Relaxed structures from a DFT study of SiI4 adsorbed on bare Mo(110)

They can include metastable forms and reference structures, such as a clean host or a free molecule. Learned potentials proposed many of the starting structures, and made any amorphous part.

A slab (I4Mo64Si), relaxed in r2SCAN+rVV10 with the first 32 atoms held:
69
Lattice="10.8912 0 0 -3.6304 10.2683 0 0 0 28" pbc="T T F"
Mo 0.908 1.284 5
Mo 3.63 1.284 5
Mo 6.353 1.284 5
Mo 9.076 1.284 5
Mo 0 3.851 5
Mo 2.723 3.851 5
Mo 5.446 3.851 5
Mo 8.168 3.851 5
Mo -0.908 6.418 5
Mo 1.815 6.418 5
Mo 4.538 6.418 5
Mo 7.261 6.418 5
Mo -1.815 8.985 5
Mo 0.908 8.985 5
Mo 3.63 8.985 5
Mo 6.353 8.985 5
Mo 0 0 7.223
Mo 2.723 0 7.223
Mo 5.446 0 7.223
Mo 8.168 0 7.223
Mo -0.908 2.567 7.223
Mo 1.815 2.567 7.223
Mo 4.538 2.567 7.223
Mo 7.261 2.567 7.223
Mo -1.815 5.134 7.223
Mo 0.908 5.134 7.223
Mo 3.63 5.134 7.223
Mo 6.353 5.134 7.223
Mo -2.723 7.701 7.223
Mo 0 7.701 7.223
Mo 2.723 7.701 7.223
Mo 5.446 7.701 7.223
Mo 3.647 1.254 9.442
Mo 9.085 1.308 9.44
Mo -0.001 3.87 9.424
Mo -0.916 6.409 9.443
Mo 1.794 6.386 9.415
Mo 7.267 6.44 9.437
Mo 3.619 8.988 9.424
Mo 0.908 1.293 9.456
Mo 6.372 1.28 9.473
Mo 2.731 3.839 9.461
Mo 5.446 3.846 9.455
Mo 8.16 3.863 9.465
Mo 4.553 6.4 9.463
Mo -1.813 8.981 9.458
Mo 0.905 8.986 9.474
Mo 6.342 9.004 9.469
Mo 2.714 7.62 11.537
Mo 2.675 0.044 11.599
Mo 4.565 2.542 11.593
Mo -0.918 2.621 11.578
Mo 1.82 2.577 11.563
Mo 7.234 2.577 11.618
Mo 0.906 5.14 11.557
Mo 9.067 5.13 11.584
Mo 3.582 5.151 11.639
Mo 6.368 5.154 11.612
Mo 0.019 7.685 11.64
Mo 5.436 7.707 11.638
Mo 8.142 7.714 11.572
Mo -3.55 10.234 11.626
Mo 8.187 0.044 11.688
Mo 1.86 10.213 11.746
Si 3.638 8.823 13.401
I 9.689 1.107 13.885
I 5.038 4.152 13.902
I 0.074 9.385 13.971
I 3.777 8.644 15.862

A slab (I4Mo64Si), relaxed in r2SCAN+rVV10 with the first 32 atoms held:
69
Lattice="10.8912 0 0 -3.6304 10.2683 0 0 0 28" pbc="T T F"
Mo 0.908 1.284 5
Mo 3.63 1.284 5
Mo 6.353 1.284 5
Mo 9.076 1.284 5
Mo 0 3.851 5
Mo 2.723 3.851 5
Mo 5.446 3.851 5
Mo 8.168 3.851 5
Mo -0.908 6.418 5
Mo 1.815 6.418 5
Mo 4.538 6.418 5
Mo 7.261 6.418 5
Mo -1.815 8.985 5
Mo 0.908 8.985 5
Mo 3.63 8.985 5
Mo 6.353 8.985 5
Mo 0 0 7.223
Mo 2.723 0 7.223
Mo 5.446 0 7.223
Mo 8.168 0 7.223
Mo -0.908 2.567 7.223
Mo 1.815 2.567 7.223
Mo 4.538 2.567 7.223
Mo 7.261 2.567 7.223
Mo -1.815 5.134 7.223
Mo 0.908 5.134 7.223
Mo 3.63 5.134 7.223
Mo 6.353 5.134 7.223
Mo -2.723 7.701 7.223
Mo 0 7.701 7.223
Mo 2.723 7.701 7.223
Mo 5.446 7.701 7.223
Mo 3.634 1.281 9.392
Mo 9.062 1.293 9.42
Mo -0.002 3.833 9.441
Mo 5.431 3.86 9.447
Mo 1.804 6.426 9.444
Mo 7.264 6.415 9.392
Mo -1.802 8.975 9.441
Mo 3.646 8.992 9.441
Mo 0.908 1.278 9.464
Mo 6.35 1.292 9.463
Mo 2.721 3.855 9.476
Mo 8.159 3.85 9.463
Mo -0.909 6.406 9.465
Mo 4.533 6.418 9.476
Mo 0.918 8.99 9.465
Mo 6.358 8.986 9.464
Mo 5.386 0.042 11.578
Mo 8.15 0.032 11.584
Mo 10.873 0.013 11.585
Mo 1.878 2.51 11.597
Mo 7.3 2.539 11.624
Mo 4.529 2.577 11.586
Mo 9.947 2.574 11.584
Mo 6.34 5.139 11.586
Mo 9.016 5.176 11.578
Mo -2.695 7.682 11.584
Mo 5.52 7.661 11.597
Mo -0.881 10.249 11.584
Mo 0.88 5.085 11.663
Mo 3.568 5.178 11.702
Mo 0.065 7.655 11.715
Mo 2.76 7.743 11.663
Si 1.63 6.549 13.508
I 0.442 3.241 13.907
I 5.178 4.04 13.907
I 4.352 8.771 13.907
I -2.156 9.226 13.884

A slab (I4Mo64Si), relaxed in r2SCAN+rVV10 with the first 32 atoms held:
69
Lattice="10.8912 0 0 -3.6304 10.2683 0 0 0 28" pbc="T T F"
Mo 0.908 1.284 5
Mo 3.63 1.284 5
Mo 6.353 1.284 5
Mo 9.076 1.284 5
Mo 0 3.851 5
Mo 2.723 3.851 5
Mo 5.446 3.851 5
Mo 8.168 3.851 5
Mo -0.908 6.418 5
Mo 1.815 6.418 5
Mo 4.538 6.418 5
Mo 7.261 6.418 5
Mo -1.815 8.985 5
Mo 0.908 8.985 5
Mo 3.63 8.985 5
Mo 6.353 8.985 5
Mo 0 0 7.223
Mo 2.723 0 7.223
Mo 5.446 0 7.223
Mo 8.168 0 7.223
Mo -0.908 2.567 7.223
Mo 1.815 2.567 7.223
Mo 4.538 2.567 7.223
Mo 7.261 2.567 7.223
Mo -1.815 5.134 7.223
Mo 0.908 5.134 7.223
Mo 3.63 5.134 7.223
Mo 6.353 5.134 7.223
Mo -2.723 7.701 7.223
Mo 0 7.701 7.223
Mo 2.723 7.701 7.223
Mo 5.446 7.701 7.223
Mo 0.915 1.247 9.421
Mo 6.362 1.315 9.439
Mo 2.721 3.852 9.444
Mo 8.168 3.85 9.404
Mo -0.916 6.386 9.439
Mo 4.535 6.452 9.42
Mo 0.908 8.985 9.42
Mo 6.354 8.985 9.441
Mo 3.638 1.283 9.481
Mo 9.081 1.286 9.461
Mo 0.012 3.836 9.466
Mo 5.434 3.865 9.464
Mo 1.808 6.417 9.482
Mo 7.255 6.415 9.461
Mo -1.803 8.967 9.475
Mo 3.619 9.003 9.475
Mo 7.246 2.626 11.55
Mo 9.092 5.073 11.548
Mo 1.817 2.515 11.589
Mo -0.888 2.55 11.565
Mo 4.52 2.594 11.64
Mo 6.33 5.149 11.568
Mo 3.636 5.182 11.588
Mo 5.418 7.715 11.58
Mo 8.072 7.738 11.634
Mo 4.636 10.229 11.634
Mo -3.6 10.253 11.58
Mo 5.477 0.062 11.668
Mo 0.921 5.106 11.65
Mo -0.03 7.638 11.665
Mo 2.697 7.719 11.661
Mo -0.879 10.254 11.666
Si 0.908 8.984 13.431
I 6.999 1.15 13.874
I 2.609 3.932 13.883
I -1.545 6.546 13.872
I 0.928 8.964 15.905

A slab (I4Mo64Si), relaxed in rev-vdW-DF2 with the first 32 atoms held:
69
Lattice="10.9054 0 0 -3.6351 10.2817 0 0 0 28.0364" pbc="T T F"
Mo 0.909 1.286 5.007
Mo 3.635 1.286 5.007
Mo 6.361 1.286 5.007
Mo 9.088 1.286 5.007
Mo 0 3.856 5.007
Mo 2.727 3.856 5.007
Mo 5.453 3.856 5.007
Mo 8.179 3.856 5.007
Mo -0.909 6.426 5.007
Mo 1.817 6.426 5.007
Mo 4.544 6.426 5.007
Mo 7.27 6.426 5.007
Mo -1.817 8.997 5.007
Mo 0.909 8.997 5.007
Mo 3.635 8.997 5.007
Mo 6.361 8.997 5.007
Mo 0 0 7.232
Mo 2.727 0 7.232
Mo 5.453 0 7.232
Mo 8.179 0 7.232
Mo -0.909 2.57 7.232
Mo 1.817 2.57 7.232
Mo 4.544 2.57 7.232
Mo 7.27 2.57 7.232
Mo -1.817 5.141 7.232
Mo 0.909 5.141 7.232
Mo 3.635 5.141 7.232
Mo 6.361 5.141 7.232
Mo -2.727 7.711 7.232
Mo 0 7.711 7.232
Mo 2.727 7.711 7.232
Mo 5.453 7.711 7.232
Mo 3.641 1.283 9.406
Mo 9.074 1.295 9.428
Mo 7.275 6.421 9.406
Mo 0.91 1.28 9.477
Mo 6.358 1.292 9.473
Mo -0.001 3.839 9.451
Mo 2.727 3.858 9.489
Mo 5.438 3.866 9.461
Mo 8.171 3.856 9.473
Mo -0.912 6.416 9.475
Mo 1.805 6.435 9.453
Mo 4.542 6.424 9.489
Mo -1.805 8.988 9.454
Mo 0.917 9.002 9.475
Mo 3.651 9.003 9.451
Mo 6.367 8.996 9.477
Mo 5.391 0.045 11.591
Mo 8.159 0.027 11.604
Mo 10.876 0.021 11.593
Mo 1.886 2.51 11.607
Mo 7.319 2.536 11.624
Mo 4.544 2.583 11.612
Mo 9.964 2.581 11.604
Mo 6.35 5.137 11.612
Mo 9.025 5.184 11.591
Mo -2.696 7.69 11.608
Mo 5.532 7.666 11.607
Mo -0.878 10.26 11.608
Mo 0.876 5.09 11.672
Mo 3.56 5.194 11.706
Mo 0.066 7.665 11.714
Mo 2.763 7.759 11.672
Si 1.62 6.566 13.533
I 0.463 3.244 13.932
I 5.083 4.117 13.94
I 4.366 8.764 13.931
I -2.214 9.277 13.908

A slab (I4Mo64Si), relaxed in vdW-DF2 with the first 32 atoms held:
69
Lattice="11.1831 0 0 -3.7277 10.5435 0 0 0 28.7504" pbc="T T F"
Mo 0.932 1.318 5.134
Mo 3.727 1.318 5.134
Mo 6.523 1.318 5.134
Mo 9.319 1.318 5.134
Mo 0 3.954 5.134
Mo 2.796 3.954 5.134
Mo 5.592 3.954 5.134
Mo 8.387 3.954 5.134
Mo -0.932 6.59 5.134
Mo 1.864 6.59 5.134
Mo 4.66 6.59 5.134
Mo 7.456 6.59 5.134
Mo -1.864 9.226 5.134
Mo 0.932 9.226 5.134
Mo 3.727 9.226 5.134
Mo 6.523 9.226 5.134
Mo 0 0 7.417
Mo 2.796 0 7.417
Mo 5.592 0 7.417
Mo 8.387 0 7.417
Mo -0.932 2.636 7.417
Mo 1.864 2.636 7.417
Mo 4.66 2.636 7.417
Mo 7.456 2.636 7.417
Mo -1.864 5.272 7.417
Mo 0.932 5.272 7.417
Mo 3.727 5.272 7.417
Mo 6.523 5.272 7.417
Mo -2.796 7.907 7.417
Mo 0 7.907 7.417
Mo 2.796 7.907 7.417
Mo 5.592 7.907 7.417
Mo 0.933 1.313 9.726
Mo 3.731 1.319 9.651
Mo 6.522 1.325 9.714
Mo 9.307 1.326 9.679
Mo -0.001 3.932 9.694
Mo 2.799 3.955 9.733
Mo 5.575 3.965 9.714
Mo 8.38 3.953 9.714
Mo -0.938 6.579 9.712
Mo 1.853 6.597 9.715
Mo 4.66 6.586 9.733
Mo 7.456 6.586 9.651
Mo -1.849 9.215 9.698
Mo 0.94 9.234 9.712
Mo 3.748 9.234 9.694
Mo 6.529 9.226 9.726
Mo 5.529 0.047 11.871
Mo 8.355 0.027 11.916
Mo 11.156 0.019 11.873
Mo 1.936 2.577 11.906
Mo 7.523 2.588 11.91
Mo 4.654 2.653 11.914
Mo 10.215 2.657 11.916
Mo 6.505 5.271 11.914
Mo 9.254 5.315 11.871
Mo -2.758 7.881 11.904
Mo 5.671 7.859 11.906
Mo -0.894 10.517 11.905
Mo 0.899 5.222 11.967
Mo 3.647 5.329 12.003
Mo 0.067 7.86 11.999
Mo 2.831 7.955 11.967
Si 1.648 6.742 13.835
I -2.222 9.479 14.334
I 0.481 3.16 14.399
I 5.21 4.223 14.373
I 4.637 9.037 14.399
